Relaxed structures from a DFT study of an adlayer of C2H5 on Ir(111)

They can include metastable forms and reference structures, such as a clean host or a free molecule. Learned potentials proposed many of the starting structures, and made any amorphous part.

A slab (C10H25Ir96), relaxed in rev-vdW-DF2 with the first 64 atoms held:
131
Lattice="10.9144 0 0 -5.4572 9.4522 0 0 0 27.5" pbc="T T F"
Ir 1.364 0.788 6
Ir 4.093 0.788 6
Ir 6.822 0.788 6
Ir 9.55 0.788 6
Ir 0 3.151 6
Ir 2.729 3.151 6
Ir 5.457 3.151 6
Ir 8.186 3.151 6
Ir -1.364 5.514 6
Ir 1.364 5.514 6
Ir 4.093 5.514 6
Ir 6.822 5.514 6
Ir -2.729 7.877 6
Ir 0 7.877 6
Ir 2.729 7.877 6
Ir 5.457 7.877 6
Ir 0 0 8.228
Ir 2.729 0 8.228
Ir 5.457 0 8.228
Ir 8.186 0 8.228
Ir -1.364 2.363 8.228
Ir 1.364 2.363 8.228
Ir 4.093 2.363 8.228
Ir 6.822 2.363 8.228
Ir -2.729 4.726 8.228
Ir 0 4.726 8.228
Ir 2.729 4.726 8.228
Ir 5.457 4.726 8.228
Ir -4.093 7.089 8.228
Ir -1.364 7.089 8.228
Ir 1.364 7.089 8.228
Ir 4.093 7.089 8.228
Ir 0 1.575 10.456
Ir 2.729 1.575 10.456
Ir 5.457 1.575 10.456
Ir 8.186 1.575 10.456
Ir -1.364 3.938 10.456
Ir 1.364 3.938 10.456
Ir 4.093 3.938 10.456
Ir 6.822 3.938 10.456
Ir -2.729 6.301 10.456
Ir 0 6.301 10.456
Ir 2.729 6.301 10.456
Ir 5.457 6.301 10.456
Ir -4.093 8.665 10.456
Ir -1.364 8.665 10.456
Ir 1.364 8.665 10.456
Ir 4.093 8.665 10.456
Ir 1.364 0.788 12.684
Ir 4.093 0.788 12.684
Ir 6.822 0.788 12.684
Ir 9.55 0.788 12.684
Ir 0 3.151 12.684
Ir 2.729 3.151 12.684
Ir 5.457 3.151 12.684
Ir 8.186 3.151 12.684
Ir -1.364 5.514 12.684
Ir 1.364 5.514 12.684
Ir 4.093 5.514 12.684
Ir 6.822 5.514 12.684
Ir -2.729 7.877 12.684
Ir 0 7.877 12.684
Ir 2.729 7.877 12.684
Ir 5.457 7.877 12.684
Ir 0.016 -0.001 14.913
Ir 8.195 0.022 14.912
Ir 1.363 2.354 14.889
Ir 4.097 2.366 14.907
Ir 6.835 2.359 14.9
Ir 9.543 2.364 14.931
Ir -2.713 4.722 14.911
Ir -0.01 4.714 14.912
Ir 2.743 4.714 14.898
Ir 5.463 4.717 14.912
Ir -4.081 7.095 14.909
Ir -1.365 7.101 14.9
Ir 1.37 7.081 14.885
Ir 4.105 7.089 14.882
Ir -2.724 9.437 14.929
Ir -0.013 9.447 14.904
Ir 5.453 1.58 17.041
Ir 0.022 6.293 17.049
Ir 1.392 8.639 17.041
Ir 0.009 1.579 17.067
Ir 2.731 1.581 17.064
Ir 1.387 3.924 17.055
Ir 6.834 3.944 17.062
Ir -2.723 6.309 17.063
Ir 2.745 6.298 17.056
Ir 5.458 6.305 17.06
Ir 4.095 8.651 17.058
Ir 8.163 1.559 17.228
Ir 4.1 3.939 17.24
Ir -1.351 3.954 17.227
Ir -1.305 8.646 17.24
Ir -4.108 8.671 17.238
C 7.743 1.464 19.327
C -1.169 4.135 19.348
C -0.998 8.669 19.35
H 6.704 1.109 19.442
C 4.199 3.905 19.37
C -4.352 8.71 19.357
H -0.175 4.563 19.549
H 4.554 0.279 19.63
H 5.098 4.484 19.641
H -2.265 6.001 19.643
H 1.143 8.23 19.558
H 5.519 8.43 19.563
H 0.761 1.383 19.717
H 7.748 2.505 19.674
H 4.384 2.857 19.657
H -1.157 3.107 19.735
H 0.098 6.805 19.687
H -3.731 7.885 19.74
H 2.462 0.915 19.835
H 2.065 3.886 19.831
H 2.796 5.51 19.848
H -1.939 8.299 19.771
H 3.24 9.014 19.826
H 7.666 4.551 19.912
C 0.161 7.881 19.931
C 1.435 0.573 20.045
C -2.236 4.968 20.04
H 9.705 0.987 20.149
C 2.978 4.449 20.093
C 8.674 0.609 20.169
H 0.178 7.974 21.035
H 1.332 0.475 21.143
H -2.032 5.038 21.125
H 8.339 0.608 21.224
H 3.115 4.372 21.189

A slab (C10H25Ir96), relaxed in rev-vdW-DF2 with the first 64 atoms held:
131
Lattice="10.9144 0 0 -5.4572 9.4522 0 0 0 27.5" pbc="T T F"
Ir 1.364 0.788 6
Ir 4.093 0.788 6
Ir 6.822 0.788 6
Ir 9.55 0.788 6
Ir 0 3.151 6
Ir 2.729 3.151 6
Ir 5.457 3.151 6
Ir 8.186 3.151 6
Ir -1.364 5.514 6
Ir 1.364 5.514 6
Ir 4.093 5.514 6
Ir 6.822 5.514 6
Ir -2.729 7.877 6
Ir 0 7.877 6
Ir 2.729 7.877 6
Ir 5.457 7.877 6
Ir 0 0 8.228
Ir 2.729 0 8.228
Ir 5.457 0 8.228
Ir 8.186 0 8.228
Ir -1.364 2.363 8.228
Ir 1.364 2.363 8.228
Ir 4.093 2.363 8.228
Ir 6.822 2.363 8.228
Ir -2.729 4.726 8.228
Ir 0 4.726 8.228
Ir 2.729 4.726 8.228
Ir 5.457 4.726 8.228
Ir -4.093 7.089 8.228
Ir -1.364 7.089 8.228
Ir 1.364 7.089 8.228
Ir 4.093 7.089 8.228
Ir 0 1.575 10.456
Ir 2.729 1.575 10.456
Ir 5.457 1.575 10.456
Ir 8.186 1.575 10.456
Ir -1.364 3.938 10.456
Ir 1.364 3.938 10.456
Ir 4.093 3.938 10.456
Ir 6.822 3.938 10.456
Ir -2.729 6.301 10.456
Ir 0 6.301 10.456
Ir 2.729 6.301 10.456
Ir 5.457 6.301 10.456
Ir -4.093 8.665 10.456
Ir -1.364 8.665 10.456
Ir 1.364 8.665 10.456
Ir 4.093 8.665 10.456
Ir 1.364 0.788 12.684
Ir 4.093 0.788 12.684
Ir 6.822 0.788 12.684
Ir 9.55 0.788 12.684
Ir 0 3.151 12.684
Ir 2.729 3.151 12.684
Ir 5.457 3.151 12.684
Ir 8.186 3.151 12.684
Ir -1.364 5.514 12.684
Ir 1.364 5.514 12.684
Ir 4.093 5.514 12.684
Ir 6.822 5.514 12.684
Ir -2.729 7.877 12.684
Ir 0 7.877 12.684
Ir 2.729 7.877 12.684
Ir 5.457 7.877 12.684
Ir 0.018 0.001 14.909
Ir 8.198 0.023 14.906
Ir 1.363 2.357 14.889
Ir 4.099 2.366 14.903
Ir 6.838 2.359 14.903
Ir 9.545 2.368 14.935
Ir -2.713 4.724 14.914
Ir -0.01 4.718 14.914
Ir 2.743 4.713 14.897
Ir 5.464 4.714 14.914
Ir -4.082 7.096 14.907
Ir -1.364 7.102 14.899
Ir 1.368 7.084 14.89
Ir 4.105 7.087 14.881
Ir -2.722 9.439 14.931
Ir -0.01 9.449 14.906
Ir 5.467 1.583 17.041
Ir 1.389 8.64 17.044
Ir 4.106 8.642 17.048
Ir 0.016 1.576 17.067
Ir 2.723 1.588 17.061
Ir 1.383 3.931 17.058
Ir 6.837 3.937 17.066
Ir -2.72 6.319 17.063
Ir 0.021 6.31 17.058
Ir 2.742 6.3 17.056
Ir 5.46 6.295 17.058
Ir 8.179 1.543 17.235
Ir 4.098 3.936 17.24
Ir -1.354 3.963 17.218
Ir -4.105 8.665 17.247
Ir -1.322 8.668 17.228
C -1.208 4.218 19.334
C -1.005 9.02 19.317
H 5.275 0.298 19.413
C 8.034 1.308 19.354
C 4.15 3.9 19.371
C -4.32 8.621 19.369
H -0.439 4.984 19.52
H 7.072 1.761 19.647
H 5.734 7.967 19.582
H 1.884 8.689 19.573
H 3.545 0.084 19.658
H 0.065 1.049 19.664
H 4.269 2.842 19.66
H -0.799 3.272 19.723
H 5.073 4.428 19.659
H -2.871 5.584 19.698
H -3.428 8.104 19.747
H 3.642 8.876 19.683
H 8.832 1.937 19.764
H 2.005 4.004 19.789
H 2.829 5.581 19.823
H 0.177 7.257 19.846
H 1.816 1.186 19.905
H 7.606 3.879 19.86
C 2.682 9.362 19.936
C -2.499 4.602 20.04
C 0.954 0.515 20.052
C 2.946 4.511 20.07
H -1.557 7.1 20.19
C -0.717 7.806 20.184
H 2.606 9.397 21.041
H 0.809 0.383 21.141
H -2.34 4.666 21.134
H 3.056 4.427 21.169
H -0.539 8.122 21.23

A slab (C10H25Ir96), relaxed in rev-vdW-DF2 with the first 64 atoms held:
131
Lattice="10.9144 0 0 -5.4572 9.4522 0 0 0 27.5" pbc="T T F"
Ir 1.364 0.788 6
Ir 4.093 0.788 6
Ir 6.822 0.788 6
Ir 9.55 0.788 6
Ir 0 3.151 6
Ir 2.729 3.151 6
Ir 5.457 3.151 6
Ir 8.186 3.151 6
Ir -1.364 5.514 6
Ir 1.364 5.514 6
Ir 4.093 5.514 6
Ir 6.822 5.514 6
Ir -2.729 7.877 6
Ir 0 7.877 6
Ir 2.729 7.877 6
Ir 5.457 7.877 6
Ir 0 0 8.228
Ir 2.729 0 8.228
Ir 5.457 0 8.228
Ir 8.186 0 8.228
Ir -1.364 2.363 8.228
Ir 1.364 2.363 8.228
Ir 4.093 2.363 8.228
Ir 6.822 2.363 8.228
Ir -2.729 4.726 8.228
Ir 0 4.726 8.228
Ir 2.729 4.726 8.228
Ir 5.457 4.726 8.228
Ir -4.093 7.089 8.228
Ir -1.364 7.089 8.228
Ir 1.364 7.089 8.228
Ir 4.093 7.089 8.228
Ir 0 1.575 10.456
Ir 2.729 1.575 10.456
Ir 5.457 1.575 10.456
Ir 8.186 1.575 10.456
Ir -1.364 3.938 10.456
Ir 1.364 3.938 10.456
Ir 4.093 3.938 10.456
Ir 6.822 3.938 10.456
Ir -2.729 6.301 10.456
Ir 0 6.301 10.456
Ir 2.729 6.301 10.456
Ir 5.457 6.301 10.456
Ir -4.093 8.665 10.456
Ir -1.364 8.665 10.456
Ir 1.364 8.665 10.456
Ir 4.093 8.665 10.456
Ir 1.364 0.788 12.684
Ir 4.093 0.788 12.684
Ir 6.822 0.788 12.684
Ir 9.55 0.788 12.684
Ir 0 3.151 12.684
Ir 2.729 3.151 12.684
Ir 5.457 3.151 12.684
Ir 8.186 3.151 12.684
Ir -1.364 5.514 12.684
Ir 1.364 5.514 12.684
Ir 4.093 5.514 12.684
Ir 6.822 5.514 12.684
Ir -2.729 7.877 12.684
Ir 0 7.877 12.684
Ir 2.729 7.877 12.684
Ir 5.457 7.877 12.684
Ir 0.023 0.001 14.912
Ir 8.191 0.024 14.907
Ir 1.365 2.368 14.908
Ir 4.099 2.353 14.887
Ir 6.838 2.368 14.928
Ir 9.545 2.357 14.91
Ir 0.004 4.717 14.914
Ir 2.72 4.712 14.898
Ir 5.475 4.715 14.913
Ir 8.183 4.721 14.915
Ir -4.079 7.1 14.899
Ir -1.365 7.099 14.905
Ir 1.364 7.091 14.878
Ir 4.098 7.084 14.889
Ir -2.728 9.44 14.932
Ir -0.006 9.451 14.905
Ir 5.447 6.307 17.044
Ir 1.388 8.648 17.042
Ir 0.012 1.579 17.059
Ir 2.743 1.582 17.067
Ir 5.452 1.587 17.055
Ir -1.364 3.934 17.066
Ir 4.086 3.924 17.059
Ir -2.712 6.31 17.062
Ir 0.011 6.302 17.058
Ir 2.733 6.305 17.052
Ir 4.103 8.646 17.055
Ir 8.203 1.546 17.234
Ir 1.376 3.946 17.232
Ir 6.819 3.964 17.226
Ir -4.097 8.654 17.231
Ir -1.312 8.665 17.247
C 6.522 4.226 19.324
C -0.928 8.896 19.341
C 8.3 1.365 19.358
C 1.265 4.06 19.36
C -4.255 8.501 19.355
H 5.305 0.221 19.453
H 5.686 4.934 19.46
H 0.378 4.671 19.591
H 5.791 7.858 19.569
H 3.826 8.865 19.561
H 7.387 1.848 19.729
H 9.154 1.983 19.674
H 1.055 3.037 19.701
H 6.165 3.253 19.698
H 0.408 7.205 19.726
H -3.366 7.948 19.687
H 2.064 8.809 19.733
H -1.853 9.325 19.745
H 0.19 0.936 19.77
H -2.915 5.742 19.762
H 2.712 5.654 19.756
H 1.953 1.019 19.932
H 3.391 4.013 19.857
H -2.297 4.09 19.96
C 2.953 9.424 19.95
C 1.078 0.368 20.095
C 2.49 4.615 20.066
C 7.729 4.726 20.095
H -1.298 6.871 20.079
C -0.525 7.65 20.114
H 8.526 0.026 21.05
H 0.984 0.196 21.185
H 2.333 4.619 21.162
H 7.506 4.779 21.178
H -0.352 7.902 21.178

A slab (C12H30Ir96), relaxed in rev-vdW-DF2 with the first 64 atoms held:
138
Lattice="10.9144 0 0 -5.4572 9.4522 0 0 0 27.5" pbc="T T F"
Ir 1.364 0.788 6
Ir 4.093 0.788 6
Ir 6.822 0.788 6
Ir 9.55 0.788 6
Ir 0 3.151 6
Ir 2.729 3.151 6
Ir 5.457 3.151 6
Ir 8.186 3.151 6
Ir -1.364 5.514 6
Ir 1.364 5.514 6
Ir 4.093 5.514 6
Ir 6.822 5.514 6
Ir -2.729 7.877 6
Ir 0 7.877 6
Ir 2.729 7.877 6
Ir 5.457 7.877 6
Ir 0 0 8.228
Ir 2.729 0 8.228
Ir 5.457 0 8.228
Ir 8.186 0 8.228
Ir -1.364 2.363 8.228
Ir 1.364 2.363 8.228
Ir 4.093 2.363 8.228
Ir 6.822 2.363 8.228
Ir -2.729 4.726 8.228
Ir 0 4.726 8.228
Ir 2.729 4.726 8.228
Ir 5.457 4.726 8.228
Ir -4.093 7.089 8.228
Ir -1.364 7.089 8.228
Ir 1.364 7.089 8.228
Ir 4.093 7.089 8.228
Ir 0 1.575 10.456
Ir 2.729 1.575 10.456
Ir 5.457 1.575 10.456
Ir 8.186 1.575 10.456
Ir -1.364 3.938 10.456
Ir 1.364 3.938 10.456
Ir 4.093 3.938 10.456
Ir 6.822 3.938 10.456
Ir -2.729 6.301 10.456
Ir 0 6.301 10.456
Ir 2.729 6.301 10.456
Ir 5.457 6.301 10.456
Ir -4.093 8.665 10.456
Ir -1.364 8.665 10.456
Ir 1.364 8.665 10.456
Ir 4.093 8.665 10.456
Ir 1.364 0.788 12.684
Ir 4.093 0.788 12.684
Ir 6.822 0.788 12.684
Ir 9.55 0.788 12.684
Ir 0 3.151 12.684
Ir 2.729 3.151 12.684
Ir 5.457 3.151 12.684
Ir 8.186 3.151 12.684
Ir -1.364 5.514 12.684
Ir 1.364 5.514 12.684
Ir 4.093 5.514 12.684
Ir 6.822 5.514 12.684
Ir -2.729 7.877 12.684
Ir 0 7.877 12.684
Ir 2.729 7.877 12.684
Ir 5.457 7.877 12.684
Ir 0.021 0.003 14.913
Ir 8.202 0.014 14.904
Ir -1.362 2.369 14.928
Ir 1.358 2.373 14.902
Ir 4.095 2.356 14.881
Ir 6.842 2.354 14.901
Ir -2.708 4.729 14.913
Ir -0.003 4.71 14.93
Ir 2.719 4.715 14.892
Ir 5.473 4.74 14.904
Ir -4.091 7.095 14.928
Ir -1.371 7.099 14.902
Ir 1.367 7.082 14.881
Ir 4.113 7.08 14.901
Ir -2.732 9.436 14.93
Ir -0.01 9.441 14.892
Ir 5.463 1.581 17.041
Ir 4.103 3.919 17.036
Ir 6.831 3.917 17.045
Ir 0.019 6.316 17.05
Ir 2.734 6.307 17.041
Ir 1.374 8.645 17.036
Ir 4.102 8.643 17.045
Ir 0.009 1.606 17.061
Ir 2.747 1.589 17.05
Ir -2.719 6.332 17.061
Ir 8.194 1.522 17.227
Ir -1.39 3.975 17.227
Ir 1.401 3.964 17.238
Ir 5.466 6.248 17.227
Ir -4.118 8.701 17.227
Ir -1.327 8.691 17.238
C 8.198 1.256 19.348
C -1.742 4.175 19.32
C 5.469 5.981 19.348
C -4.47 8.9 19.32
H 5.524 1.24 19.439
H 0.228 1.487 19.401
C 1.675 4.086 19.35
H 2.795 5.965 19.441
H -2.501 6.214 19.4
C -1.053 8.812 19.35
H 8.204 3.702 19.514
H 5.477 8.426 19.514
H 2.505 3.405 19.588
H 4.418 4.064 19.555
H -0.223 8.132 19.588
H 1.691 8.79 19.557
H 9.14 1.69 19.702
H 7.385 1.899 19.716
H 6.177 3.941 19.682
H 6.411 6.415 19.703
H 4.656 6.625 19.716
H 3.45 8.668 19.682
H 1.935 1.347 19.843
H -0.98 3.551 19.809
H 0.774 3.65 19.797
H -0.795 6.074 19.843
H -3.708 8.276 19.809
H -1.954 8.377 19.798
C 0.969 0.834 19.918
H 3.822 1.404 19.883
C 5.318 4.587 19.928
C -1.76 5.562 19.918
H 1.092 6.13 19.882
C 2.591 9.314 19.929
C 4.682 0.727 19.95
C 1.953 5.452 19.951
H 4.966 0.64 21.017
H 0.672 0.803 20.985
H 5.237 4.633 21.033
H 2.236 5.365 21.018
H -2.058 5.531 20.984
H 2.511 9.36 21.033

A slab (C12H30Ir96), relaxed in rev-vdW-DF2 with the first 64 atoms held:
138
Lattice="10.9144 0 0 -5.4572 9.4522 0 0 0 27.5" pbc="T T F"
Ir 1.364 0.788 6
Ir 4.093 0.788 6
Ir 6.822 0.788 6
Ir 9.55 0.788 6
Ir 0 3.151 6
Ir 2.729 3.151 6
Ir 5.457 3.151 6
Ir 8.186 3.151 6
Ir -1.364 5.514 6
Ir 1.364 5.514 6
Ir 4.093 5.514 6
Ir 6.822 5.514 6
Ir -2.729 7.877 6
Ir 0 7.877 6
Ir 2.729 7.877 6
Ir 5.457 7.877 6
Ir 0 0 8.228
Ir 2.729 0 8.228
Ir 5.457 0 8.228
Ir 8.186 0 8.228
Ir -1.364 2.363 8.228
Ir 1.364 2.363 8.228
Ir 4.093 2.363 8.228
Ir 6.822 2.363 8.228
Ir -2.729 4.726 8.228
Ir 0 4.726 8.228
Ir 2.729 4.726 8.228
Ir 5.457 4.726 8.228
Ir -4.093 7.089 8.228
Ir -1.364 7.089 8.228
Ir 1.364 7.089 8.228
Ir 4.093 7.089 8.228
Ir 0 1.575 10.456
Ir 2.729 1.575 10.456
Ir 5.457 1.575 10.456
Ir 8.186 1.575 10.456
Ir -1.364 3.938 10.456
Ir 1.364 3.938 10.456
Ir 4.093 3.938 10.456
Ir 6.822 3.938 10.456
Ir -2.729 6.301 10.456
Ir 0 6.301 10.456
Ir 2.729 6.301 10.456
Ir 5.457 6.301 10.456
Ir -4.093 8.665 10.456
Ir -1.364 8.665 10.456
Ir 1.364 8.665 10.456
Ir 4.093 8.665 10.456
Ir 1.364 0.788 12.684
Ir 4.093 0.788 12.684
Ir 6.822 0.788 12.684
Ir 9.55 0.788 12.684
Ir 0 3.151 12.684
Ir 2.729 3.151 12.684
Ir 5.457 3.151 12.684
Ir 8.186 3.151 12.684
Ir -1.364 5.514 12.684
Ir 1.364 5.514 12.684
Ir 4.093 5.514 12.684
Ir 6.822 5.514 12.684
Ir -2.729 7.877 12.684
Ir 0 7.877 12.684
Ir 2.729 7.877 12.684
Ir 5.457 7.877 12.684
Ir 0.011 0.01 14.901
Ir 8.192 0.011 14.897
Ir 9.554 2.349 14.923
Ir 1.355 2.36 14.922
Ir 4.098 2.371 14.897
Ir 6.841 2.354 14.907
Ir -2.715 4.733 14.907
Ir -0.006 4.733 14.906
Ir 2.737 4.708 14.899
Ir 5.457 4.711 14.897
Ir -4.065 7.079 14.909
Ir 1.352 7.073 14.906
Ir 4.099 7.089 14.884
Ir -2.709 9.438 14.901
Ir -0.005 9.434 14.901
Ir -1.357 7.082 14.957
Ir 2.738 1.57 17.045
Ir 5.463 1.579 17.034
Ir 2.765 6.312 17.045
Ir 5.457 6.299 17.046
Ir 1.387 8.635 17.045
Ir 4.104 8.642 17.046
Ir -1.375 3.904 17.053
Ir 1.369 3.91 17.062
Ir 6.829 3.936 17.051
Ir -4.083 8.646 17.053
Ir 8.164 1.543 17.233
Ir 0.02 1.552 17.232
Ir 4.112 3.94 17.228
Ir -2.735 6.276 17.222
Ir 0.047 6.275 17.219
Ir -1.356 8.696 17.207
H 1.098 4.597 19.049
C 0.365 5.459 19.161
H 5.209 0.516 19.291
C 0.143 1.115 19.319
C 7.852 1.498 19.345
C -1.022 9.177 19.265
H 0.911 0.338 19.42
C 4.148 3.922 19.356
H -0.572 4.954 19.435
C -2.909 6.269 19.352
H 6.925 2.057 19.547
H 1.534 8.957 19.518
H 10.111 0.626 19.556
H 6.896 4.401 19.604
H -3.741 6.954 19.581
H 4.965 3.245 19.659
H 3.209 3.441 19.671
H 5.213 5.8 19.733
H -1.99 6.734 19.732
H -0.549 8.274 19.665
H 2.858 1.123 19.762
H 8.672 2.09 19.773
H 3.456 5.941 19.785
H -2.289 4.249 19.918
H 3.242 9.006 19.943
C 7.763 0.131 20
C 7.769 4.93 20.025
C 4.292 5.273 20.037
C 3.294 0.184 20.141
H 1.372 2.73 20.145
H 1.716 6.923 20.086
H -2.964 8.889 20.222
C 0.407 2.231 20.313
H -0.375 3.004 20.29
C 0.865 6.282 20.34
H 0.066 6.92 20.747
H 7.483 0.222 21.067
H 7.579 5.063 21.108
H 4.32 5.157 21.138
H 3.666 0.387 21.164
H 1.177 5.608 21.159
H 0.426 1.813 21.337

A slab (C12H30Ir96), relaxed in rev-vdW-DF2 with the first 64 atoms held:
138
Lattice="10.9144 0 0 -5.4572 9.4522 0 0 0 27.5" pbc="T T F"
Ir 1.364 0.788 6
Ir 4.093 0.788 6
Ir 6.822 0.788 6
Ir 9.55 0.788 6
Ir 0 3.151 6
Ir 2.729 3.151 6
Ir 5.457 3.151 6
Ir 8.186 3.151 6
Ir -1.364 5.514 6
Ir 1.364 5.514 6
Ir 4.093 5.514 6
Ir 6.822 5.514 6
Ir -2.729 7.877 6
Ir 0 7.877 6
Ir 2.729 7.877 6
Ir 5.457 7.877 6
Ir 0 0 8.228
Ir 2.729 0 8.228
Ir 5.457 0 8.228
Ir 8.186 0 8.228
Ir -1.364 2.363 8.228
Ir 1.364 2.363 8.228
Ir 4.093 2.363 8.228
Ir 6.822 2.363 8.228
Ir -2.729 4.726 8.228
Ir 0 4.726 8.228
Ir 2.729 4.726 8.228
Ir 5.457 4.726 8.228
Ir -4.093 7.089 8.228
Ir -1.364 7.089 8.228
Ir 1.364 7.089 8.228
Ir 4.093 7.089 8.228
Ir 0 1.575 10.456
Ir 2.729 1.575 10.456
Ir 5.457 1.575 10.456
Ir 8.186 1.575 10.456
Ir -1.364 3.938 10.456
Ir 1.364 3.938 10.456
Ir 4.093 3.938 10.456
Ir 6.822 3.938 10.456
Ir -2.729 6.301 10.456
Ir 0 6.301 10.456
Ir 2.729 6.301 10.456
Ir 5.457 6.301 10.456
Ir -4.093 8.665 10.456
Ir -1.364 8.665 10.456
Ir 1.364 8.665 10.456
Ir 4.093 8.665 10.456
Ir 1.364 0.788 12.684
Ir 4.093 0.788 12.684
Ir 6.822 0.788 12.684
Ir 9.55 0.788 12.684
Ir 0 3.151 12.684
Ir 2.729 3.151 12.684
Ir 5.457 3.151 12.684
Ir 8.186 3.151 12.684
Ir -1.364 5.514 12.684
Ir 1.364 5.514 12.684
Ir 4.093 5.514 12.684
Ir 6.822 5.514 12.684
Ir -2.729 7.877 12.684
Ir 0 7.877 12.684
Ir 2.729 7.877 12.684
Ir 5.457 7.877 12.684
Ir 0.014 0.003 14.91
Ir 8.198 0.007 14.896
Ir 9.555 2.34 14.922
Ir 1.365 2.352 14.912
Ir 4.094 2.381 14.915
Ir 6.838 2.353 14.902
Ir -2.721 4.729 14.896
Ir 0.013 4.721 14.881
Ir 2.745 4.731 14.926
Ir 5.448 4.721 14.897
Ir -4.079 7.083 14.909
Ir -1.369 7.093 14.925
Ir 1.381 7.08 14.902
Ir 4.091 7.088 14.907
Ir -2.716 9.444 14.903
Ir -0.008 9.438 14.906
Ir 5.454 1.553 17.042
Ir -1.333 3.936 17.035
Ir 6.827 3.937 17.021
Ir 0.009 6.275 17.044
Ir 1.383 8.672 17.033
Ir 2.748 1.565 17.059
Ir 1.378 3.942 17.06
Ir 5.453 6.311 17.055
Ir -4.075 8.655 17.07
Ir 4.112 8.677 17.063
Ir 0.028 1.581 17.235
Ir 8.164 1.574 17.232
Ir 4.116 3.925 17.248
Ir -2.738 6.261 17.205
Ir 2.737 6.325 17.246
Ir -1.349 8.654 17.231
C 7.916 1.946 19.322
C 4.597 3.704 19.325
C -2.879 5.804 19.292
C 2.374 6.658 19.325
C -0.978 8.511 19.327
C 0.227 1.662 19.354
H 7.073 2.642 19.444
H 5.252 2.82 19.373
H 7.656 4.773 19.405
H 1.698 7.523 19.382
H 0.11 8.423 19.445
H 1.018 3.682 19.534
H 1.171 1.152 19.593
H 8.81 2.507 19.602
H 5.233 4.564 19.586
H -1.392 7.552 19.642
H -1.843 5.781 19.667
H 1.784 5.795 19.672
H -0.582 1.038 19.758
H -0.718 3.598 19.818
H 6.11 6.676 19.754
H 4.17 7.768 19.857
H 4.487 1.125 19.985
C 0.225 3.049 19.973
H -3.467 7.797 19.993
H 2.898 0.344 20.107
H 6.771 0.256 20.079
H 2.865 2.648 20.102
C -3.762 6.743 20.093
H 8.529 0.026 20.152
C 3.979 0.179 20.211
C 3.563 6.926 20.226
C 7.726 0.766 20.252
C 3.489 3.516 20.341
H 4.225 6.06 20.32
H 2.837 4.389 20.432
H 0.412 2.998 21.063
H -3.737 6.48 21.168
H 3.212 7.187 21.243
H 7.726 1.117 21.302
H 3.938 3.336 21.338
H -1.28 9.392 21.274

A slab (C12H30Ir96), relaxed in rev-vdW-DF2 with the first 64 atoms held:
138
Lattice="10.9144 0 0 -5.4572 9.4522 0 0 0 27.5" pbc="T T F"
Ir 1.364 0.788 6
Ir 4.093 0.788 6
Ir 6.822 0.788 6
Ir 9.55 0.788 6
Ir 0 3.151 6
Ir 2.729 3.151 6
Ir 5.457 3.151 6
Ir 8.186 3.151 6
Ir -1.364 5.514 6
Ir 1.364 5.514 6
Ir 4.093 5.514 6
Ir 6.822 5.514 6
Ir -2.729 7.877 6
Ir 0 7.877 6
Ir 2.729 7.877 6
Ir 5.457 7.877 6
Ir 0 0 8.228
Ir 2.729 0 8.228
Ir 5.457 0 8.228
Ir 8.186 0 8.228
Ir -1.364 2.363 8.228
Ir 1.364 2.363 8.228
Ir 4.093 2.363 8.228
Ir 6.822 2.363 8.228
Ir -2.729 4.726 8.228
Ir 0 4.726 8.228
Ir 2.729 4.726 8.228
Ir 5.457 4.726 8.228
Ir -4.093 7.089 8.228
Ir -1.364 7.089 8.228
Ir 1.364 7.089 8.228
Ir 4.093 7.089 8.228
Ir 0 1.575 10.456
Ir 2.729 1.575 10.456
Ir 5.457 1.575 10.456
Ir 8.186 1.575 10.456
Ir -1.364 3.938 10.456
Ir 1.364 3.938 10.456
Ir 4.093 3.938 10.456
Ir 6.822 3.938 10.456
Ir -2.729 6.301 10.456
Ir 0 6.301 10.456
Ir 2.729 6.301 10.456
Ir 5.457 6.301 10.456
Ir -4.093 8.665 10.456
Ir -1.364 8.665 10.456
Ir 1.364 8.665 10.456
Ir 4.093 8.665 10.456
Ir 1.364 0.788 12.684
Ir 4.093 0.788 12.684
Ir 6.822 0.788 12.684
Ir 9.55 0.788 12.684
Ir 0 3.151 12.684
Ir 2.729 3.151 12.684
Ir 5.457 3.151 12.684
Ir 8.186 3.151 12.684
Ir -1.364 5.514 12.684
Ir 1.364 5.514 12.684
Ir 4.093 5.514 12.684
Ir 6.822 5.514 12.684
Ir -2.729 7.877 12.684
Ir 0 7.877 12.684
Ir 2.729 7.877 12.684
Ir 5.457 7.877 12.684
Ir 2.736 0.004 14.943
Ir -1.355 2.356 14.87
Ir 1.386 2.361 14.927
Ir 4.082 2.359 14.902
Ir 6.808 2.373 14.914
Ir 0.009 4.711 14.899
Ir 2.737 4.718 14.902
Ir 5.465 4.73 14.943
Ir 8.168 4.721 14.899
Ir -1.377 7.099 14.914
Ir 1.374 7.082 14.87
Ir 4.114 7.087 14.927
Ir 6.811 7.085 14.902
Ir -5.449 9.444 14.902
Ir -0.018 9.447 14.899
Ir 2.738 9.437 14.899
Ir -0.001 1.585 17.048
Ir 8.188 1.569 17.023
Ir -1.369 3.924 17.033
Ir 0.002 6.295 17.023
Ir 2.728 6.311 17.048
Ir 1.36 8.65 17.033
Ir 5.444 1.555 17.055
Ir 4.09 3.928 17.069
Ir -2.742 6.281 17.055
Ir -4.096 8.654 17.069
Ir 2.733 1.584 17.236
Ir 1.36 3.982 17.229
Ir 5.461 6.31 17.236
Ir 4.089 8.709 17.229
Ir 6.858 3.891 17.267
Ir -1.327 8.617 17.267
H 8.306 0.521 19.278
C 0.953 4.512 19.268
H 0.12 5.247 19.278
C 3.681 9.238 19.268
C 2.647 1.597 19.363
C 7.051 3.444 19.355
C 5.375 6.323 19.363
C -1.135 8.17 19.355
H 6.687 2.414 19.498
H -1.499 7.141 19.498
H -0.219 1.268 19.606
H 1.845 2.285 19.645
H 9.144 2.87 19.597
H 2.51 5.994 19.605
H 4.574 7.011 19.645
H 0.958 7.595 19.596
H 2.306 0.593 19.652
H 0.534 3.605 19.733
H 5.035 5.319 19.652
H 3.262 8.331 19.733
H 4.758 1.3 19.822
H 4.258 2.989 19.813
H 6.32 4.101 19.842
H -3.428 6.026 19.822
H -3.928 7.715 19.813
H -1.865 8.828 19.842
H -2.073 4.588 19.918
H 0.657 9.314 19.917
C 8.413 3.579 20.017
C 0.228 8.305 20.016
C 10.285 0.356 20.081
C 3.929 1.973 20.078
C 2.099 5.082 20.08
C 6.658 6.699 20.078
H 2.93 4.376 20.191
H 5.658 9.102 20.191
H 9.938 0.64 21.092
H 8.334 3.361 21.1
H 1.753 5.366 21.092
H 0.149 8.087 21.1
H 3.792 1.936 21.177
H 6.521 6.662 21.177
